Relaxed surfaces of KTe4Zr30N10Ge6Si2 (P2/m)

Miller indices refer to the conventional cell with roughly a = 33.4 Å, b = 3.5 Å, c = 8.6 Å, beta = 90.8°. A slab's termination, or an adsorbate's site, needn't be the most stable one. Unless it was free, the lattice is the bulk crystal's, which may come from another functional.

A (310) slab (24 Ge, 4 K, 40 N, 8 Si, 16 Te and 120 Zr atoms), relaxed in r2SCAN with the first 84 atoms held:
212
Lattice="8.6017 0 0 -0.4554 35.0428 0 0 0 28.192" pbc="T T F"
Ge 1.924 4.809 11.588
Si 1.923 10.586 11.567
Ge 1.923 16.412 11.563
Ge 1.926 22.259 11.565
Te 1.912 28.201 11.597
Zr 6.225 1.043 12.245
Zr 6.224 6.812 12.222
Zr 6.224 12.646 12.22
Zr 6.223 18.439 12.205
Zr 6.222 24.231 12.19
N 4.035 1.545 12.404
N 8.407 1.564 12.41
N 4.074 7.44 12.421
N 8.373 7.441 12.422
N 4.073 13.259 12.414
N 8.374 13.259 12.414
N -0.227 19.077 12.407
N 4.072 19.079 12.408
N -0.26 24.955 12.419
N 4.111 24.974 12.425
K 8.146 30.781 12.414
Zr 1.925 2.288 12.639
Zr 1.923 8.08 12.624
Zr 1.923 13.872 12.609
Zr 1.922 19.707 12.607
Zr 1.921 25.476 12.584
Ge 6.222 21.71 13.241
Te 5.779 33.361 13.232
Ge 6.22 4.259 13.264
Ge 6.224 10.106 13.266
Si 6.224 15.933 13.261
Te 6.231 27.964 13.372
Zr 0.212 22.998 13.649
Zr 0.22 5.534 13.667
Zr 3.626 5.532 13.667
Zr 0.239 11.348 13.659
Zr 3.607 11.347 13.659
Zr 0.21 17.172 13.654
Zr 3.635 17.173 13.654
Zr 3.635 23.011 13.653
Zr -0.184 34.794 13.686
Zr 3.115 34.771 13.679
Zr 4.512 2.443 14.539
Zr 7.935 2.455 14.543
Zr 4.511 8.281 14.538
Zr 7.937 8.281 14.538
Zr 4.54 14.106 14.533
Zr 7.908 14.106 14.533
Zr 4.521 19.921 14.525
Zr 7.926 19.92 14.525
Zr 4.576 25.725 14.513
Zr 7.875 25.703 14.506
Te 1.46 32.532 14.82
Si 1.923 9.52 14.931
Ge 1.923 15.347 14.926
Ge 1.926 21.194 14.928
Ge 1.924 3.743 14.951
Te 1.912 27.135 14.96
Zr 6.224 5.746 15.585
Zr 6.224 11.581 15.583
Zr 6.223 17.373 15.568
Zr 6.222 23.166 15.553
Zr 5.77 35.021 15.608
N 4.035 0.479 15.767
N 8.407 0.498 15.773
N 4.074 6.374 15.784
N 8.373 6.376 15.785
N 4.073 12.194 15.778
N 8.374 12.194 15.778
N -0.227 18.012 15.77
N 4.072 18.014 15.771
N -0.26 23.89 15.782
N 4.111 23.909 15.788
K 8.146 29.715 15.778
Zr 1.921 24.41 15.947
Zr 1.925 1.222 16.002
Zr 1.923 7.015 15.987
Zr 1.923 12.807 15.972
Zr 1.922 18.642 15.97
Ge 6.22 3.194 16.627
Ge 6.224 9.041 16.629
Si 6.224 14.867 16.625
Ge 6.222 20.645 16.605
Te 5.779 32.295 16.595
Te 1.943 28.323 7.027
Te 1.927 0.541 7.843
Zr 4.459 4.449 8.046
Zr 7.99 4.452 8.046
Zr 4.471 10.254 8.033
Zr 7.976 10.254 8.033
Zr 4.484 21.892 8.014
Zr 7.963 21.891 8.014
Zr 4.639 27.585 7.988
Zr 7.828 27.601 8.004
Ge 1.923 5.694 8.067
Si 1.923 11.431 8.138
Zr 4.522 16.099 8.063
Zr 7.925 16.099 8.063
Ge 1.923 17.262 8.052
Ge 1.925 23.156 8.065
K 2.801 32.216 8.423
Zr 6.224 7.91 8.939
Zr 6.224 13.72 8.945
Zr 6.223 19.512 8.922
Zr 6.225 25.23 8.898
Zr 6.225 2.158 9.006
N -0.257 20.157 9.147
N 4.102 20.158 9.147
N 4.124 2.707 9.188
N 8.327 2.703 9.181
N 4.109 8.53 9.17
N 8.339 8.53 9.17
N 4.11 14.347 9.17
N 8.337 14.347 9.17
N -0.3 25.985 9.188
N 4.147 25.995 9.202
Zr 1.922 26.412 9.222
Zr 1.923 3.215 9.322
Zr 1.923 14.846 9.327
Zr 1.922 20.7 9.336
Zr 1.923 9.044 9.355
Te 5.743 34.436 9.654
Ge 6.224 11.201 9.849
Te 6.205 29.217 9.752
Ge 6.223 5.384 9.852
Si 6.223 17.044 9.878
Ge 6.223 22.775 9.856
Zr 0.237 6.575 10.241
Zr 3.61 6.576 10.241
Zr 0.25 12.38 10.248
Zr 3.596 12.38 10.249
Zr 0.222 18.206 10.227
Zr 3.623 18.206 10.227
Zr 0.224 24.019 10.248
Zr 0.238 0.837 10.281
Zr 3.602 0.846 10.284
Zr 3.622 24.028 10.252
Zr 4.519 20.964 11.235
Zr 7.927 20.963 11.235
Zr 4.591 26.792 11.216
Zr 7.857 26.768 11.213
Zr 4.52 3.542 11.274
Zr 7.926 3.542 11.272
Zr 4.512 9.343 11.253
Zr 7.936 9.344 11.253
Zr 4.545 15.166 11.25
Zr 7.902 15.165 11.25
Te 1.461 33.615 11.334
Zr 0.244 10.288 16.942
Zr 3.602 10.288 16.942
Zr 0.211 16.11 16.939
Zr 3.634 16.11 16.939
Zr 0.22 21.912 16.92
Zr 3.626 21.911 16.918
Te 6.23 26.881 16.858
Zr 0.219 4.491 16.957
Zr 3.627 4.49 16.957
Zr -0.166 33.728 16.979
Zr 3.1 33.705 16.976
Zr 4.524 1.425 17.941
Zr 7.923 1.435 17.944
Zr 4.551 13.074 17.943
Zr 7.896 13.074 17.944
Zr 4.544 24.607 17.908
Zr 7.908 24.617 17.911
Zr 4.524 7.247 17.965
Zr 7.924 7.248 17.965
Zr 4.537 18.878 17.951
Zr 7.91 18.878 17.951
Ge 1.923 2.678 18.336
Si 1.923 8.409 18.314
Ge 1.923 14.252 18.343
Ge 1.923 20.069 18.34
Te 1.486 31.279 18.44
Te 1.948 26.06 18.538
Zr 6.223 16.409 18.837
Zr 6.224 4.753 18.856
Zr 6.224 10.608 18.865
Zr 6.223 22.239 18.87
N 4.044 5.295 19.045
N 8.404 5.297 19.045
N 4.036 11.107 19.022
N 8.411 11.107 19.022
N -0.193 16.924 19.022
N 4.038 16.924 19.022
N 4.022 22.746 19.004
N -0.181 22.751 19.011
Zr 5.769 34.084 18.97
N 3.544 34.501 18.99
N 7.991 34.511 19.004
Zr 1.923 11.733 19.247
Zr 1.921 23.295 19.186
Zr 1.922 0.224 19.294
Zr 1.923 5.941 19.27
Zr 1.922 17.543 19.253
K 4.89 28.28 19.769
Ge 6.221 2.297 20.127
Ge 6.223 8.192 20.14
Zr 0.221 9.355 20.129
Zr 3.624 9.355 20.13
Si 6.223 14.022 20.054
Ge 6.223 19.759 20.126
Zr 0.156 21.001 20.146
Zr 3.687 21.005 20.147
Zr 0.183 3.562 20.178
Zr 3.662 3.561 20.178
Zr 0.17 15.199 20.159
Zr 3.675 15.199 20.159
Zr -0.137 32.895 20.188
Zr 3.052 32.912 20.204
Te 6.219 24.912 20.349
Te 5.748 32.173 21.165

A (013) slab (30 Ge, 5 K, 50 N, 10 Si, 20 Te and 150 Zr atoms), relaxed in r2SCAN with the first 108 atoms held:
265
Lattice="13.6383 0 0 -0.2872 33.4082 0 0 0 28.0761" pbc="T T F"
N 9.363 16.61 11.813
K 2.4 33.314 11.813
N 2.544 22.154 11.872
N 9.387 27.78 11.961
Zr 2.859 4.113 12.068
Zr 9.639 12.501 12.109
Te 5.264 2.298 12.212
Te 12.095 2.608 12.23
Zr 2.838 15.16 12.16
Zr 9.645 23.594 12.234
Zr 5.27 6.213 12.261
Zr 12.088 10.4 12.304
Si 5.269 13.8 12.34
Ge 12.088 13.856 12.34
Zr 2.821 26.263 12.256
Zr 7.677 4.086 12.403
Zr 5.269 17.247 12.376
Zr 12.088 21.478 12.421
Zr 0.899 12.498 12.543
Zr 7.7 15.155 12.548
Ge 5.271 24.927 12.46
Ge 12.087 24.909 12.456
Zr 5.268 28.3 12.492
Zr 0.892 23.588 12.652
Zr 7.718 26.271 12.688
N 1.196 5.448 12.833
N 7.995 11.052 12.868
N 1.175 16.598 12.926
N 7.993 22.144 12.983
N 1.154 27.749 13.018
Zr 8.271 6.925 13.163
Zr 1.458 9.608 13.199
Zr 8.288 18.041 13.303
Zr 1.451 20.699 13.308
Zr 10.72 4.896 13.359
Ge 3.901 8.287 13.395
Ge 10.717 8.27 13.391
Zr 3.9 11.719 13.431
Zr 8.311 29.111 13.448
Zr 10.719 15.949 13.475
Ge 3.9 19.341 13.511
Si 10.719 19.397 13.511
Zr 3.9 22.797 13.547
Zr 13.167 6.934 13.595
Zr 6.343 9.602 13.617
Zr 10.718 26.983 13.59
Te 3.893 30.588 13.621
Te 10.724 30.898 13.639
Zr 13.15 18.037 13.691
Zr 6.349 20.695 13.742
Zr 13.13 29.084 13.783
N 6.601 5.416 13.89
N 13.444 11.043 13.979
N 6.625 16.586 14.038
K 13.301 33.291 14.038
N 13.445 22.13 14.097
N 6.649 27.756 14.186
Zr 0.121 4.089 14.293
Zr 6.901 12.478 14.334
Te 2.527 2.274 14.437
Zr 0.1 15.136 14.385
Te 9.357 2.584 14.455
Zr 2.533 6.189 14.486
Zr 9.351 10.376 14.529
Zr 6.908 23.571 14.459
Zr 0.083 26.239 14.481
Zr 4.939 4.062 14.628
Si 2.531 13.776 14.565
Ge 9.35 13.832 14.565
Zr 2.531 17.224 14.601
Zr 9.35 21.454 14.646
Ge 2.533 24.903 14.685
Ge 9.35 24.886 14.681
Zr 2.53 28.277 14.717
Zr 11.8 12.474 14.768
Zr 4.962 15.132 14.773
Zr 11.793 23.565 14.877
Zr 4.98 26.248 14.913
N 12.096 5.424 15.058
N 5.257 11.029 15.093
N 12.075 16.575 15.15
N 5.256 22.12 15.208
N 12.055 27.725 15.243
Zr 5.533 6.902 15.388
Zr 12.358 9.585 15.424
Zr 5.551 18.018 15.528
Zr 12.351 20.675 15.533
Zr 7.982 4.873 15.584
Ge 7.98 8.246 15.616
Ge 1.163 8.263 15.62
Zr 1.163 11.695 15.655
Zr 7.982 15.926 15.7
Ge 1.162 19.317 15.736
Si 7.982 19.373 15.736
Zr 5.574 29.087 15.673
Zr 10.43 6.91 15.82
Zr 3.605 9.579 15.842
Zr 1.162 22.773 15.772
Zr 7.98 26.96 15.815
Te 1.155 30.565 15.846
Zr 10.412 18.013 15.916
Te 7.986 30.875 15.864
Zr 3.611 20.671 15.967
Zr 10.392 29.06 16.008
N 3.863 5.393 16.115
N 10.706 11.019 16.204
N 3.887 16.563 16.263
K 10.563 33.267 16.263
Te 4.132 3.302 7.394
Te 2.518 29.675 8.053
K 5.876 0.425 8.761
N 6.367 5.76 8.818
Zr 13.416 6.849 8.842
Ge 2.38 8.066 8.774
Ge 9.202 8.654 8.772
N 13.172 10.992 8.831
Zr 2.503 5.13 8.93
Zr 6.635 9.877 8.917
Zr -0.125 18.001 9.048
Ge 9.245 19.557 8.977
Zr 6.68 20.867 9.045
Zr 9.295 11.643 9.125
Zr 2.525 16.153 9.119
Si 2.445 19.262 9.06
Zr 4.949 7.138 9.249
Zr 9.315 22.68 9.186
Zr -0.062 28.89 9.211
Zr 11.772 9.59 9.256
Zr 2.514 26.895 9.251
Zr 4.86 18.122 9.401
Zr 11.693 20.678 9.436
Te 8.204 2.879 9.54
Zr 4.836 29.089 9.579
Zr 5.525 4.192 9.728
N 12.019 5.536 9.682
N 5.188 11.094 9.792
N 12.033 16.701 9.836
Zr 8.011 6.28 9.923
Zr 12.371 12.493 9.918
N 5.217 22.121 9.89
Te 1.384 2.693 9.976
Zr 1.172 10.383 9.955
Ge 1.317 13.854 9.985
Si 8.093 13.986 10.017
Zr 5.472 15.196 10.019
Ge 1.224 24.633 10
Ge 8.096 25.058 10.047
N 12.039 27.822 10.002
Zr 12.247 23.576 10.077
Zr 5.439 26.236 10.069
Zr 8.006 17.265 10.161
Zr 1.166 21.499 10.213
Zr 10.549 4.184 10.347
Zr 7.939 27.941 10.269
Zr 3.71 12.55 10.406
Zr 10.52 15.257 10.365
Zr 3.739 23.572 10.457
Zr 10.561 26.281 10.495
N 3.915 5.513 10.582
N 10.722 11.071 10.663
N 3.861 16.635 10.756
N 10.668 22.144 10.812
N 3.821 27.705 10.847
Zr 10.947 7.01 10.944
Zr 4.148 9.628 10.988
Zr 13.511 4.876 11.142
Zr 10.961 18.14 11.058
Zr 4.119 20.659 11.05
Te 6.888 30.535 11.074
Ge 6.653 8.288 11.161
Ge 13.464 8.329 11.15
Zr 6.71 11.87 11.187
Zr -0.121 15.893 11.223
Te -0.082 30.993 11.237
Ge 6.639 19.328 11.286
Si 13.45 19.453 11.303
Zr 6.721 22.913 11.28
Zr -0.064 26.833 11.306
Zr 11.035 29.113 11.343
Zr 2.248 6.957 11.404
Zr 9.061 9.632 11.445
Zr 2.197 18.086 11.54
Zr 2.17 29.098 11.535
Zr 9.043 20.692 11.578
N 9.303 5.47 11.667
N 2.52 11.082 11.7
N 10.735 22.101 16.364
N 3.948 27.704 16.408
Zr 11.082 4.076 16.541
Zr 4.202 12.472 16.495
Zr 11.039 15.092 16.532
Zr 4.192 23.545 16.627
Zr 2.214 4.061 16.734
Zr 11.003 26.217 16.674
Te 13.332 2.18 16.841
Zr 13.312 6.341 16.772
Zr 6.533 10.25 16.779
Si 13.429 13.718 16.774
Ge 6.606 13.841 16.798
Zr 13.377 17.283 16.856
Zr 6.562 21.32 16.884
Ge -0.211 24.848 16.924
Ge 6.599 24.888 16.917
Zr 13.378 28.298 16.934
Te 6.364 2.637 17.003
Zr 9.133 12.476 17.005
Zr 2.277 15.025 17.014
Zr 9.105 23.562 17.092
Zr 2.306 26.165 17.133
N 9.428 5.465 17.228
N 2.578 11.024 17.261
N 9.36 16.536 17.348
N 2.533 22.108 17.411
N 9.336 27.665 17.493
Zr 2.686 6.893 17.588
Zr 9.513 9.577 17.62
Zr 2.765 17.914 17.675
Zr 9.583 20.672 17.676
Zr 2.702 28.992 17.728
Zr 5.307 5.231 17.806
Zr 12.075 11.672 17.876
Zr 7.811 6.936 18.007
Ge 5.154 8.119 18.028
Zr 0.997 9.591 17.995
Zr 5.256 15.873 18.027
Si 5.103 19.288 18.002
N 1.21 5.35 18.076
Ge 12.029 8.546 18.085
Zr 7.712 17.951 18.097
Ge 11.937 19.319 18.088
Zr 12.081 22.799 18.121
Te 11.868 30.484 18.097
N 8.038 11.032 18.192
N 1.227 16.483 18.22
Zr 0.882 20.687 18.159
Zr 5.241 26.899 18.152
N 8.069 22.091 18.29
Zr 7.725 28.988 18.346
N 1.232 27.639 18.394
Zr 8.414 4.086 18.499
Te 5.045 30.3 18.534
Zr 1.538 12.487 18.633
Zr 8.297 15.037 18.721
Zr 10.735 6.28 18.824
Zr 1.476 23.591 18.818
Zr 8.303 26.046 18.829
Zr 13.311 4.282 18.867
Zr 3.916 10.488 18.887
Zr 10.799 16.935 18.937
Zr 6.581 12.248 19.041
Zr 13.404 15.165 19.032
Zr 3.949 21.565 18.966
Ge 4.001 13.549 19.121
Si 10.84 13.979 19.054
Zr 10.748 28.05 19.145
N 6.905 16.442 19.176
N 0.079 22.185 19.247
Zr 6.615 23.305 19.162
Zr -0.165 26.328 19.234
Ge 4.046 24.538 19.297
Ge 10.872 25.112 19.304
N 6.884 27.422 19.259
K 7.366 32.761 19.3
Te 10.731 3.502 20.029
Te 9.119 29.88 20.678

A (001) slab (24 Ge, 4 K, 40 N, 8 Si, 16 Te and 120 Zr atoms), relaxed in r2SCAN with the first 106 atoms held:
212
Lattice="3.5279 0 0 0 66.8189 0 0 0 32.7618" pbc="T T F"
Zr 0 26.472 12.183
Zr 0 59.881 12.183
Zr 0 15.369 12.307
Zr 1.764 20.92 12.261
Zr 0 48.778 12.307
Zr 1.764 54.33 12.261
Zr 0 4.323 12.425
Zr 1.764 9.83 12.401
Zr 0 37.732 12.425
Zr 1.764 43.239 12.401
N 1.764 27.972 12.635
N 1.764 61.382 12.635
N 0 22.366 12.678
N 0 55.775 12.678
K 0 0.117 12.754
N 0 11.278 12.83
N 1.764 16.822 12.754
K 0 33.527 12.754
N 0 44.688 12.83
N 1.764 50.231 12.754
N 1.764 5.672 12.873
N 1.764 39.081 12.873
Zr 1.764 23.814 13.107
Zr 0 29.321 13.083
Zr 1.764 57.223 13.107
Zr 0 62.731 13.083
Zr 1.764 12.724 13.247
Zr 0 18.275 13.201
Zr 1.764 46.133 13.247
Zr 0 51.684 13.201
Zr 0 7.172 13.325
Zr 0 40.581 13.325
Te 1.764 31.157 14.702
Te 1.764 64.566 14.702
Zr 0 21.725 14.838
Ge 0 25.156 14.792
Zr 1.764 27.242 14.765
Zr 0 55.134 14.838
Ge 0 58.566 14.792
Zr 1.764 60.651 14.765
Ge 0 14.103 14.942
Zr 1.764 16.208 14.913
Si 1.764 19.655 14.866
Ge 0 47.512 14.942
Zr 1.764 49.618 14.913
Si 1.764 53.065 14.866
Ge 1.764 8.529 15.021
Zr 0 10.647 14.988
Ge 1.764 41.938 15.021
Zr 0 44.057 14.988
Te 0 2.856 15.084
Zr 1.764 5.155 15.062
Te 0 36.265 15.084
Zr 1.764 38.565 15.062
Zr 0 29.39 16.381
Zr 0 62.799 16.381
Zr 1.764 23.862 16.512
Zr 1.764 57.271 16.512
Zr 0 18.321 16.568
Zr 0 51.73 16.568
Zr 0 7.205 16.748
Zr 1.764 12.77 16.673
Zr 0 40.615 16.748
Zr 1.764 46.179 16.673
N 1.764 28.05 16.864
N 1.764 61.459 16.864
N 0 22.426 16.98
N 0 55.836 16.98
N 0 11.335 17.129
N 1.764 16.881 17.054
N 0 44.745 17.129
N 1.764 50.29 17.054
N 1.764 5.711 17.245
N 1.764 39.121 17.245
Zr 1.764 20.991 17.436
Zr 0 26.556 17.361
Zr 1.764 54.401 17.436
Zr 0 59.965 17.361
Zr 0 15.44 17.541
Zr 0 48.85 17.541
Zr 1.764 9.899 17.597
Zr 1.764 43.309 17.597
Zr 0 4.371 17.728
Zr 0 37.781 17.728
Zr 1.764 28.606 19.047
Te 0 30.906 19.025
Zr 1.764 62.015 19.047
Te 0 64.315 19.025
Zr 0 23.114 19.121
Ge 1.764 25.232 19.088
Zr 0 56.523 19.121
Ge 1.764 58.642 19.088
Si 1.764 14.106 19.243
Zr 1.764 17.553 19.196
Ge 0 19.658 19.167
Si 1.764 47.515 19.243
Zr 1.764 50.962 19.196
Ge 0 53.068 19.167
Zr 1.764 6.519 19.344
Ge 0 8.605 19.317
Zr 0 12.036 19.271
Zr 1.764 39.929 19.344
Ge 0 42.014 19.317
Zr 0 45.446 19.271
Te 1.764 2.604 19.407
Te 1.764 36.014 19.407
Zr 1.764 23.713 7.989
Zr 1.764 57.153 7.993
Zr 0 18.184 8.074
Zr 0 51.603 8.078
Zr 0 62.635 8.057
Zr 0 7.067 8.23
Zr 1.764 12.703 8.175
Zr 0 40.484 8.229
Zr 1.764 46.115 8.174
N 1.764 61.34 8.154
N 0 22.358 8.279
N 0 55.781 8.298
N 0 11.314 8.435
N 1.764 16.857 8.381
N 0 44.727 8.436
N 1.764 50.27 8.386
N 1.764 5.655 8.627
N 1.764 27.579 8.573
N 1.764 39.069 8.626
Zr 0 26.499 8.704
Zr 0 59.843 8.66
Zr 1.764 20.906 8.791
Zr 1.764 54.33 8.805
Zr 1.764 9.848 8.916
Zr 0 15.358 8.937
Zr 1.764 43.26 8.916
Zr 0 48.772 8.936
Zr 0 4.394 9.309
Zr 0 37.806 9.3
Zr 1.764 28.526 10.402
Ge 1.764 58.572 10.446
Te 0 64.21 10.435
Ge 0 19.585 10.539
Zr 0 22.963 10.52
Ge 1.764 25.065 10.51
Ge 0 52.995 10.536
Zr 0 56.422 10.523
Zr 1.764 61.853 10.457
Si 1.764 14.024 10.618
Zr 1.764 17.459 10.613
Te 0 30.826 10.555
Si 1.764 47.436 10.617
Zr 1.764 50.872 10.615
Ge 0 8.589 10.658
Zr 0 11.929 10.675
Ge 0 42 10.658
Zr 0 45.34 10.675
Te 1.764 2.469 10.793
Zr 1.764 6.505 10.791
Te 1.764 35.893 10.788
Zr 1.764 39.915 10.79
Zr 1.764 21.038 20.826
Zr 0 26.559 20.792
Zr 1.764 54.465 20.837
Zr 0 59.993 20.781
Zr 0 15.494 20.897
Zr 0 48.907 20.897
Zr 0 4.477 21.013
Zr 1.764 9.976 20.986
Zr 0 37.895 21.024
Zr 1.764 43.39 20.986
N 1.764 61.46 21.196
N 1.764 16.914 21.347
N 0 22.447 21.261
N 1.764 28.047 21.254
N 1.764 50.329 21.346
N 0 55.886 21.287
N 0 11.391 21.431
K 0 33.742 21.401
N 0 44.805 21.432
N 1.764 5.816 21.472
N 1.764 39.234 21.474
K 0 0.188 21.615
Zr 0 62.866 21.64
Zr 1.764 23.932 21.749
Zr 0 29.402 21.677
Zr 0 18.423 21.824
Zr 0 51.839 21.818
Zr 1.764 57.366 21.766
Zr 0 7.364 21.933
Zr 1.764 12.883 21.883
Zr 0 40.784 21.931
Zr 1.764 46.298 21.885
Te 1.764 31.322 23.236
Zr 0 21.794 23.315
Zr 0 55.206 23.331
Zr 1.764 60.769 23.255
Zr 1.764 16.32 23.398
Si 1.764 19.788 23.4
Zr 1.764 27.229 23.354
Zr 1.764 49.741 23.4
Si 1.764 53.198 23.399
Zr 0 10.784 23.483
Ge 0 25.144 23.461
Zr 0 44.201 23.483
Ge 0 58.702 23.464
Zr 1.764 5.468 23.559
Ge 1.764 8.684 23.646
Ge 0 14.236 23.567
Zr 1.764 38.903 23.566
Ge 1.764 42.102 23.646
Ge 0 47.656 23.567
Te 0 3.208 23.702
Te 0 36.647 23.722
Te 1.764 63.904 23.654
Zr 0 29.453 24.657

A (10-1) slab (12 Ge, 2 K, 20 N, 4 Si, 8 Te and 60 Zr atoms), relaxed in r2SCAN with the first 63 atoms held:
106
Lattice="3.5279 0 0 0 34.3853 0 0 0 34.2568" pbc="T T F"
Zr 1.764 9.492 12.585
Zr 1.764 17.308 12.738
Zr 0 6.688 12.814
Zr 0 29.473 12.974
N 1.764 28.055 13.106
Ge 0 19.353 13.237
Zr 0 26.484 13.214
Te 0 2.069 13.438
N 0 10.787 13.362
Zr 0 14.879 13.879
Zr 1.764 4.301 13.992
Zr 1.764 12.083 14.128
Zr 0 22.711 14.057
Ge 1.764 24.77 14.555
N 1.764 16.174 14.675
Ge 1.764 7.577 14.796
Zr 1.764 20.265 15.223
Zr 0 9.636 15.294
Zr 1.764 28.047 15.359
Zr 0 17.469 15.471
Te 0 30.279 15.913
N 0 21.56 15.988
Zr 0 5.864 16.137
Ge 0 12.994 16.113
N 1.764 4.293 16.244
Zr 0 2.874 16.377
Zr 0 25.66 16.536
Zr 1.764 15.039 16.612
Zr 1.764 22.855 16.766
N 1.764 26.999 17.349
Si 1.764 18.389 17.429
N 0 9.767 17.538
Zr 1.764 11.27 17.456
Te 1.764 0.744 17.56
Zr 1.764 8.26 17.633
Zr 0 20.399 17.92
Zr 0 28.194 18.12
Zr 1.764 4.55 18.479
Zr 0 16.671 18.743
Ge 0 23.733 18.733
N 1.764 15.155 18.854
K 0 32.347 18.854
Ge 0 6.576 18.974
Zr 0 13.639 18.964
Zr 1.764 25.76 19.228
Zr 0 2.116 19.587
Zr 0 9.91 19.788
Zr 1.764 22.05 20.074
Te 1.764 29.566 20.147
N 0 20.543 20.169
Si 1.764 11.921 20.278
Zr 1.764 19.039 20.252
N 1.764 3.31 20.359
Zr 1.764 7.454 20.941
Zr 1.764 15.27 21.095
Zr 0 4.65 21.171
Zr 0 27.435 21.331
N 1.764 26.017 21.463
Ge 0 17.316 21.594
Zr 0 24.446 21.571
N 0 8.749 21.719
Te 0 0.031 21.795
Zr 0 12.841 22.236
N 1.764 6.302 7.9
Zr 0 7.775 7.858
Zr 0 4.912 8.273
N 0 11.883 9.107
Zr 1.764 10.351 9.201
Zr 1.764 13.288 9.212
Te 1.764 2.647 9.28
Si 1.764 20.575 9.258
Zr 0 22.471 9.68
Zr 1.764 6.647 10.196
Ge 0 25.796 10.301
N 1.764 17.189 10.449
Zr 0 18.763 10.37
Ge 0 8.701 10.587
Zr 0 15.741 10.589
K 0 34.091 10.811
Zr 1.764 27.764 10.949
Te 1.764 30.864 11.134
Zr 0 4.141 11.238
Zr 0 11.944 11.433
Zr 1.764 24.155 11.69
N 0 22.588 11.818
Si 1.764 13.988 11.902
Zr 1.764 21.103 11.949
N 1.764 5.351 12.025
Zr 1.764 2.3 22.229
Zr 0 20.691 22.41
Zr 1.764 10.059 22.52
Ge 1.764 22.768 22.96
N 1.764 14.143 23.064
Ge 1.764 5.53 23.173
Zr 0 7.623 23.545
Zr 1.764 18.268 23.597
Zr 1.764 25.964 23.692
Zr 0 15.394 23.814
Te 0 28.247 24.25
N 0 19.541 24.43
Ge 0 10.857 24.498
Zr 1.764 12.914 24.837
Zr 1.764 20.818 25.035
Zr 0 23.598 24.986
N 1.764 24.955 25.825
Zr 0 26.183 26.207

A (10-1) slab (18 Ge, 3 K, 30 N, 6 Si, 12 Te and 90 Zr atoms), relaxed in r2SCAN with the first 65 atoms held:
159
Lattice="3.5279 0 0 0 34.3853 0 0 0 42.6137" pbc="T T F"
N 1.764 4.293 16.244
Zr 0 2.874 16.377
Zr 0 25.66 16.536
Zr 1.764 15.039 16.612
Zr 1.764 22.855 16.766
N 1.764 26.999 17.349
Si 1.764 18.389 17.429
N 0 9.767 17.538
Zr 1.764 11.27 17.456
Te 1.764 0.744 17.56
Zr 1.764 8.26 17.633
Zr 0 20.399 17.92
Zr 0 28.194 18.12
Zr 1.764 4.55 18.479
Zr 0 16.671 18.743
Ge 0 23.733 18.733
N 1.764 15.155 18.854
K 0 32.347 18.854
Ge 0 6.576 18.974
Zr 0 13.639 18.964
Zr 1.764 25.76 19.228
Zr 0 2.116 19.587
Zr 0 9.91 19.788
Zr 1.764 22.05 20.074
Te 1.764 29.566 20.147
N 0 20.543 20.169
Si 1.764 11.921 20.278
Zr 1.764 19.039 20.252
N 1.764 3.31 20.359
Zr 1.764 7.454 20.941
Zr 1.764 15.27 21.095
Zr 0 4.65 21.171
Zr 0 27.435 21.331
N 1.764 26.017 21.463
Ge 0 17.316 21.594
Zr 0 24.446 21.571
N 0 8.749 21.719
Te 0 0.031 21.795
Zr 0 12.841 22.236
Zr 1.764 2.263 22.349
Zr 0 20.673 22.413
Zr 1.764 10.045 22.484
Ge 1.764 22.732 22.912
N 1.764 14.136 23.032
Ge 1.764 5.539 23.152
Zr 1.764 18.227 23.58
Zr 0 7.599 23.651
Zr 1.764 26.009 23.715
Zr 0 15.431 23.828
N 0 19.522 24.345
Te 0 28.241 24.27
Zr 0 3.826 24.494
Ge 0 10.956 24.47
N 1.764 2.255 24.601
Zr 0 0.837 24.734
Zr 0 23.622 24.893
Zr 1.764 13.002 24.969
Zr 1.764 20.817 25.123
N 1.764 24.961 25.706
Zr 1.764 9.232 25.813
Si 1.764 16.351 25.786
N 0 7.729 25.895
Te 1.764 33.091 25.917
Zr 1.764 6.222 25.99
Zr 0 18.361 26.276
N 1.764 6.292 7.927
Zr 0 7.764 7.875
Zr 0 4.903 8.303
N 0 11.876 9.099
Zr 1.764 10.343 9.203
Zr 1.764 13.28 9.199
Te 1.764 2.642 9.31
Si 1.764 20.589 9.262
Zr 0 22.483 9.687
Zr 1.764 6.646 10.221
Ge 0 25.812 10.308
N 1.764 17.192 10.426
Zr 0 18.769 10.354
Ge 0 8.702 10.6
Zr 0 15.742 10.567
K 0 34.097 10.822
Zr 1.764 27.776 10.96
Te 1.764 30.876 11.13
Zr 0 4.139 11.269
Zr 0 11.941 11.426
Zr 1.764 24.167 11.691
N 0 22.601 11.826
Si 1.764 13.99 11.885
N 1.764 5.356 12.047
Zr 1.764 21.113 11.957
Zr 1.764 9.491 12.601
Zr 1.764 17.308 12.714
Zr 0 6.705 12.84
Zr 0 29.503 12.972
N 1.764 28.041 13.127
Ge 0 19.336 13.212
Zr 0 26.502 13.214
N 0 10.791 13.359
Te 0 2.031 13.482
Zr 0 14.871 13.867
Zr 1.764 4.283 13.994
Zr 1.764 12.091 14.107
Zr 0 22.748 14.065
Ge 1.764 24.789 14.551
N 1.764 16.173 14.655
Ge 1.764 7.59 14.816
Zr 1.764 20.266 15.218
Zr 0 9.646 15.295
Zr 1.764 28.039 15.37
Zr 0 17.467 15.455
Te 0 30.277 15.871
N 0 21.561 15.976
Zr 0 5.858 16.137
Ge 0 12.991 16.108
Zr 0 26.149 26.474
Zr 1.764 2.527 26.835
Zr 0 14.634 27.111
Ge 0 21.669 27.091
N 1.764 13.118 27.216
Ge 0 4.544 27.319
Zr 0 11.602 27.313
K 0 30.357 27.358
Zr 1.764 23.696 27.572
Zr 0 0.129 27.947
Zr 0 7.88 28.138
Zr 1.764 19.982 28.449
N 0 18.479 28.538
Te 1.764 27.494 28.516
Si 1.764 9.878 28.613
Zr 1.764 16.979 28.605
N 1.764 1.31 28.722
Zr 1.764 5.449 29.273
Zr 1.764 13.229 29.467
Zr 0 2.695 29.552
Zr 0 25.348 29.692
N 1.764 23.925 29.792
Zr 0 22.357 29.912
Ge 0 15.281 30
N 0 6.699 30.052
Te 0 32.632 30.249
Zr 0 10.782 30.565
Zr 1.764 0.468 30.665
Zr 0 18.615 30.78
Zr 1.764 8.026 30.859
Ge 1.764 20.696 31.321
N 1.764 12.083 31.414
Ge 1.764 3.551 31.539
Zr 0 5.627 31.902
Zr 1.764 16.206 31.992
Zr 1.764 23.883 32.031
Zr 0 13.325 32.181
Te 0 26.167 32.595
Ge 0 8.794 32.838
N 0 17.482 32.818
Zr 1.764 10.848 33.178
Zr 0 21.53 33.34
Zr 1.764 18.763 33.409
N 1.764 22.896 34.177
Zr 0 24.116 34.556
